Relaxed structures from a DFT study of the gas-phase protolysis Mo(CH2CHCH2)Cp(CO)2 + HI → Mo(CH2CHCH2)I(CO)2 + CpH

They can include metastable forms and fragments. Learned potentials proposed many of the starting structures.

A free molecule (5 C, 5 H, 1 I, 1 Mo and 2 O atoms, singlet), relaxed in ωB97X-D3(BJ):
14
pbc="F F F"
Mo -0.847 0.578 0.009
C 1.109 0.267 -1.106
H 1.272 0.952 -1.945
H 1.97 0.14 -0.444
C 0.198 -0.808 -1.283
H -0.374 -0.908 -2.215
C -0.143 -1.578 -0.14
H 0.632 -1.832 0.589
H -0.946 -2.317 -0.232
C -0.813 -0.145 1.793
O -0.771 -0.55 2.869
C 0.465 1.742 0.804
O 1.243 2.422 1.31
I -2.994 2.039 -0.009

The products' complex (10 C, 11 H, 1 I, 1 Mo and 2 O atoms, singlet), relaxed in ωB97X-D3(BJ):
25
pbc="F F F"
Mo 0.356 0 -0.153
C 1.253 -0.899 -2.074
H 1.77 -0.215 -2.753
H 1.803 -1.813 -1.83
C -0.167 -0.957 -2.188
H -0.672 -0.227 -2.822
C -0.928 -1.695 -1.288
H -2.014 -1.57 -1.296
H -0.562 -2.628 -0.856
C -1.286 1.936 1.168
H -1.863 2.279 2.05
C -1.698 0.547 0.708
H -2.632 0.335 0.184
C -1.053 -0.401 1.549
H -1.367 -1.422 1.765
C 0.121 0.247 2.08
H 0.835 -0.191 2.777
C 0.141 1.554 1.53
H 0.918 2.281 1.774
C 1.161 -1.633 0.613
O 1.65 -2.573 1.055
C 2.245 0.809 -0.248
O 3.287 1.26 -0.264
I 0.054 2.276 -1.865
H -1.353 2.697 0.385
